Relaxed point defects in Se2In2Te (R3m)

Each is one defect in a periodic cell, named by the atoms that it adds and removes. Nearby atoms may have rearranged, and its site needn't be the most stable one. Unless it was free, the lattice is the bulk crystal's, which may come from another functional.

In in place of one Se atom (In21Se19Te10, charge +3), loosely relaxed in r2SCAN+rVV10:
50
Lattice="10.3787 -3.5953 0 -4.1515 2.3969 -9.9451 0 14.3812 0" pbc="T T T"
Se 0.014 2.425 -9.9
In 6.224 3.583 -9.138
In 0.079 7.195 -9.135
In 4.21 0.043 -8.918
In -1.995 10.761 -8.869
In 6.335 10.764 -8.864
In 2.12 3.634 -8.844
In -2.04 3.658 -8.799
In 4.209 7.198 -8.786
In 2.187 10.807 -8.846
In 0.056 14.37 -8.845
Se 6.17 3.336 -6.56
In -2.093 5.297 -6.536
Se -0.058 7.016 -6.549
Se 3.915 -0.108 -6.362
Se 2.18 3.529 -6.259
Se -2.125 10.69 -6.3
Se 1.976 10.713 -6.287
Se 6.156 10.691 -6.308
Se -0.138 14.334 -6.28
Se 4.082 7.125 -6.211
In 1.902 1.164 -4.669
In 5.631 1.195 -4.693
In 8.404 4.896 -4.683
In 6.238 8.368 -4.676
In 8.177 11.784 -4.671
In -0.028 12.009 -4.653
In 4.056 11.953 -4.747
In 2.236 8.573 -4.566
In 0.443 4.794 -4.548
In 4.132 4.921 -4.519
Te 8.251 2.258 -3.619
Te 6.181 -1.137 -3.298
Te -0.169 2.43 -3.213
Te 6.308 5.982 -3.103
Te 0.046 9.624 -3.101
Te 2.074 13.221 -3.097
Te 3.958 2.538 -3.004
Te 2.124 6.251 -2.954
Te 8.302 9.567 -3.019
Te 4.282 9.696 -3.038
Se 2.111 3.591 -0.285
Se 8.241 -0.002 -0.184
Se 6.375 3.572 -0.128
Se 0.018 7.25 -0.084
Se 4.257 7.259 -0.104
Se 2.155 10.765 -0.07
Se 6.274 10.803 -0.051
Se 0.088 0.019 -0.008
Se 8.38 7.178 -0.02

In in place of one Se atom (In21Se19Te10, charge -1), relaxed in r2SCAN+rVV10:
50
Lattice="10.3787 -3.5953 0 -4.1515 2.3969 -9.9451 0 14.3812 0" pbc="T T T"
Se 0.152 2.314 -9.925
Se -1.959 13.078 -9.943
Se 2.037 13.164 -9.875
In -2.173 3.541 -9.191
In 6.241 10.887 -9.115
In 4.465 -0.116 -9.005
In 6.265 3.594 -8.88
In 4.165 7.126 -8.914
In 2.145 3.55 -8.784
In 0.05 7.188 -8.822
In -2 10.768 -8.794
In 2.105 10.79 -8.807
In 0.027 14.34 -8.751
Se -2.108 3.549 -6.503
Se 4.011 -0.032 -6.356
Se 3.929 7.03 -6.367
Se 6.245 10.69 -6.439
Se 6.154 3.575 -6.317
Se -0.058 7.233 -6.281
Se 2.015 3.538 -6.231
Se -2.142 10.769 -6.229
Se 1.983 10.771 -6.241
Se -0.075 14.319 -6.163
In 5.957 8.29 -5.095
In 6.188 1.167 -4.892
In 4.235 11.983 -4.939
In -0.059 4.859 -4.809
In 8.311 -2.31 -4.72
In 8.243 4.801 -4.658
In 2.102 1.198 -4.639
In 4.116 4.783 -4.598
In 2.04 8.489 -4.597
In -0.052 12.082 -4.491
Te 6.214 -1.143 -3.228
Te 8.242 2.401 -3.194
Te 6.206 6.162 -3.17
Te 4.27 9.665 -3.237
Te 4.2 2.405 -3.104
Te 0.012 2.484 -3.09
Te 2.011 6.068 -3.141
Te -0.059 9.658 -3.053
Te 2.147 13.206 -3.039
Te 8.348 9.789 -2.832
In 0.095 14.255 -0.982
Se 2.154 3.721 -0.077
Se 8.326 0.104 -0.046
Se 6.208 3.536 -0.028
Se 8.218 7.089 -0.021
Se 0.069 7.213 -0.033
Se 4.197 7.171 -0.004

In in place of one Se atom (In21Se19Te10, charge -3), relaxed in r2SCAN+rVV10:
50
Lattice="10.3787 -3.5953 0 -4.1515 2.3969 -9.9451 0 14.3812 0" pbc="T T T"
Se 0.078 2.388 -9.851
Se -1.999 6 -9.936
Se 4.166 9.569 -9.919
Se -2.034 13.171 -9.876
Se 2.134 13.196 -9.874
In 4.685 -0.132 -8.974
In -2.455 3.333 -9.007
In 6.279 11.256 -9.002
In 6.305 3.603 -8.888
In 4.19 7.205 -8.878
In -1.982 10.802 -8.851
In 2.132 10.806 -8.853
In 2.189 3.524 -8.84
In 0.035 7.162 -8.842
In 0.07 14.359 -8.833
Se 6.187 10.715 -6.357
Se 4.061 -0.093 -6.321
Se 2.049 3.536 -6.281
Se 6.163 3.534 -6.327
Se -2.086 3.572 -6.318
Se 4.052 7.097 -6.327
Se -0.046 7.185 -6.285
Se -2.118 10.705 -6.302
Se 1.977 10.733 -6.295
Se -0.049 14.345 -6.25
In 6.191 1.114 -4.776
In 6.095 8.386 -4.826
In 4.241 11.979 -4.794
In 8.221 -2.332 -4.749
In 2.122 1.185 -4.733
In 4.099 4.759 -4.686
In 8.234 4.809 -4.701
In -0.096 4.854 -4.719
In 2.012 8.442 -4.665
In -0.03 12.024 -4.676
Te 6.161 6.05 -3.164
Te 8.185 9.602 -3.169
Te 6.222 -1.172 -3.06
Te 4.162 2.398 -3.114
Te 0.006 2.459 -3.142
Te 8.224 2.471 -3.127
Te 2.029 6.043 -3.138
Te 4.111 9.644 -3.148
Te -0.068 9.656 -3.1
Te 2.114 13.211 -3.117
In -0.028 14.358 -1.293
Se 8.392 0.112 -0.093
Se 6.249 3.566 -0.004
Se 0.067 7.234 -0.03
Se 4.217 7.165 -0.027

In in place of one Se atom (In21Se19Te10, charge -2, atomic moments summing to 0.6 μB), relaxed in r2SCAN+rVV10:
50
Lattice="10.3787 -3.5953 0 -4.1515 2.3969 -9.9451 0 14.3812 0" pbc="T T T"
Se 0.089 2.383 -9.872
Se 2.074 5.953 -9.937
Se -1.998 13.156 -9.924
Se 2.115 13.208 -9.88
In -2.367 3.472 -9.073
In 6.204 11.056 -9.112
In 4.644 -0.13 -8.952
In 6.281 3.619 -8.878
In 4.166 7.174 -8.87
In 2.102 10.825 -8.853
In 2.153 3.536 -8.794
In 0.036 7.196 -8.826
In -2.01 10.808 -8.837
In 0.065 14.371 -8.808
Se -2.073 3.558 -6.36
Se 6.211 10.739 -6.437
Se 4.044 -0.061 -6.319
Se 6.168 3.546 -6.315
Se 4.048 7.091 -6.323
Se -0.055 7.201 -6.275
Se -2.118 10.729 -6.284
Se 1.988 10.741 -6.293
Se 2.027 3.539 -6.232
Se -0.045 14.348 -6.224
In 6.111 8.374 -4.882
In 4.244 11.975 -4.877
In 6.187 1.13 -4.792
In 8.254 -2.33 -4.743
In 2.115 1.191 -4.674
In -0.086 4.84 -4.732
In 4.117 4.767 -4.665
In 8.24 4.794 -4.675
In 2.017 8.435 -4.657
In -0.019 12.033 -4.654
Te 6.179 6.075 -3.157
Te 4.161 9.649 -3.201
Te 6.212 -1.179 -3.123
Te 4.175 2.409 -3.099
Te 8.23 2.428 -3.133
Te 2.024 6.035 -3.138
Te 8.227 9.643 -3.113
Te -0.059 9.657 -3.095
Te 2.137 13.193 -3.101
Te -0.001 2.402 -3.049
In 0.068 14.28 -1.212
Se 8.356 0.1 -0.033
Se 2.15 3.683 -0.026
Se 8.234 7.122 -0.026
Se 0.048 7.24 -0.033
Se 4.19 7.186 -0.025

In in place of one Te atom (In21Se20Te9, charge +1), relaxed in r2SCAN+rVV10:
50
Lattice="10.3787 -3.5953 0 -4.1515 2.3969 -9.9451 0 14.3812 0" pbc="T T T"
Se 4.282 2.391 -9.944
Se -4.052 9.56 -9.92
In 2.203 10.707 -9.078
In 6.374 10.816 -8.98
In 4.353 -0.043 -8.884
In 0.07 7.165 -8.854
In 4.249 7.183 -8.855
In 0.14 14.289 -8.917
In 2.201 3.534 -8.803
In -1.826 3.621 -8.82
In -1.959 10.764 -8.825
In 6.345 3.59 -8.704
Se 1.745 10.584 -6.53
Se 6.153 10.799 -6.422
Se 0.049 14.29 -6.357
Se 4.073 -0.11 -6.349
Se -2.308 3.589 -6.259
Se 1.995 3.57 -6.253
Se -0.14 7.117 -6.287
Se 4.079 7.187 -6.298
Se -2.178 10.753 -6.269
Se 6.138 3.452 -6.157
In 3.747 11.839 -5.383
In -1.92 1.248 -5.044
In 1.975 8.355 -4.784
In 6.176 8.472 -4.754
In 4.165 4.825 -4.686
In 8.181 4.821 -4.657
In -0.134 12.059 -4.663
In 2.076 1.333 -4.623
In -0.091 4.882 -4.611
In 6.276 0.979 -4.334
Te 4.163 9.919 -3.302
Te -0.01 9.682 -3.174
Te 8.201 9.882 -3.206
Te 2.192 13.259 -3.223
Te -0.133 2.477 -3.14
Te 2.098 6.075 -3.126
Te 6.183 6.174 -3.092
Te 4.132 2.468 -3.011
Te 8.31 2.544 -2.953
In 5.414 -1.419 -2.603
Se 8.462 7.138 -0.162
Se 4.352 -0.112 -0.121
Se 0.185 0.026 -0.121
Se 4.19 7.15 -0.13
Se 2.204 10.735 -0.104
Se 6.377 10.766 -0.121
Se 6.306 3.559 -0.006
Se 2.111 3.654 -0.05

In in place of one Te atom (In21Se20Te9, charge +3), relaxed in r2SCAN+rVV10:
50
Lattice="10.3787 -3.5953 0 -4.1515 2.3969 -9.9451 0 14.3812 0" pbc="T T T"
Se 2.17 13.242 -9.887
In 6.302 3.616 -8.982
In 2.147 10.691 -9.033
In -2.046 3.599 -8.897
In 0.073 7.182 -8.854
In 6.305 10.789 -8.946
In -0.006 14.4 -8.887
In 4.346 0.011 -8.818
In 4.223 7.188 -8.838
In -1.998 10.776 -8.843
In 2.146 3.603 -8.721
Se 1.821 10.622 -6.478
Se 6.162 3.737 -6.421
Se 6.201 10.804 -6.367
Se 0.194 14.266 -6.353
Se -2.111 3.591 -6.315
Se -0.112 7.124 -6.292
Se 4.079 7.189 -6.272
Se -2.132 10.786 -6.273
Se 4.213 -0.064 -6.246
Se 2.039 3.568 -6.164
In -1.816 1.135 -5.167
In 3.811 11.83 -5.223
In 6.214 1.468 -5.033
In 1.956 8.342 -4.802
In 8.264 4.85 -4.681
In 6.186 8.408 -4.738
In 0.03 4.877 -4.579
In 4.126 4.854 -4.629
In -0.071 12.032 -4.641
In 2.026 1.356 -4.439
Te 8.181 2.392 -3.168
Te 4.161 9.802 -3.234
Te 8.201 9.854 -3.198
Te 2.188 13.216 -3.208
Te 4.27 2.4 -3.106
Te -0.239 2.458 -3.116
Te 6.223 6.102 -3.101
Te -0.005 9.659 -3.134
Te 2.088 6.106 -3.043
In 6.07 12.253 -2.562
Se 0.083 -0.006 -0.151
Se 2.151 3.581 -0.104
Se 0.054 7.234 -0.095
Se 4.164 7.158 -0.131
Se 8.406 7.16 -0.15
Se 2.149 10.762 -0.103
Se 4.24 0.025 -0.004
Se 8.301 -0.014 -0.023
Se 6.296 3.566 0

In in place of one Te atom (In21Se20Te9, charge +2, atomic moments summing to 0.6 μB), relaxed in r2SCAN+rVV10:
50
Lattice="10.3787 -3.5953 0 -4.1515 2.3969 -9.9451 0 14.3812 0" pbc="T T T"
Se 0.129 2.352 -9.922
Se 2.154 5.952 -9.932
In 2.176 10.72 -9.071
In 6.35 10.778 -8.968
In 4.293 -0.049 -8.882
In -2.01 3.591 -8.868
In 0.096 14.296 -8.889
In 6.311 3.581 -8.809
In 0.083 7.161 -8.817
In 4.244 7.186 -8.842
In -1.97 10.751 -8.833
In 2.196 3.572 -8.737
Se 1.765 10.586 -6.521
Se 6.185 10.791 -6.404
Se 4.117 -0.108 -6.324
Se -2.142 3.574 -6.3
Se -0.092 7.123 -6.256
Se 4.099 7.176 -6.282
Se -2.172 10.737 -6.271
Se 0.113 14.257 -6.335
Se 6.165 3.535 -6.248
Se 2.039 3.562 -6.187
In 3.768 11.818 -5.359
In -1.887 1.175 -5.087
In 2.033 8.362 -4.751
In 6.235 1.201 -4.692
In 4.171 4.826 -4.672
In 6.189 8.445 -4.729
In -0.149 12.021 -4.668
In 8.247 4.829 -4.645
In 0.001 4.894 -4.57
In 2.034 1.342 -4.512
Te 4.18 9.901 -3.288
Te 8.217 9.855 -3.196
Te 2.195 13.236 -3.206
Te -0.204 2.476 -3.119
Te 2.127 6.078 -3.073
Te 6.211 6.133 -3.093
Te 0.021 9.665 -3.148
Te 4.174 2.442 -3.022
Te 8.257 2.47 -3.038
In 5.388 -1.232 -2.666
Se 8.434 7.142 -0.156
Se 0.116 -0.011 -0.149
Se 4.182 7.129 -0.119
Se 2.191 10.732 -0.102
Se 6.335 10.79 -0.122
Se 8.364 -0.018 -0.008
Se 2.135 3.599 -0.041
Se 0.078 7.17 -0.018
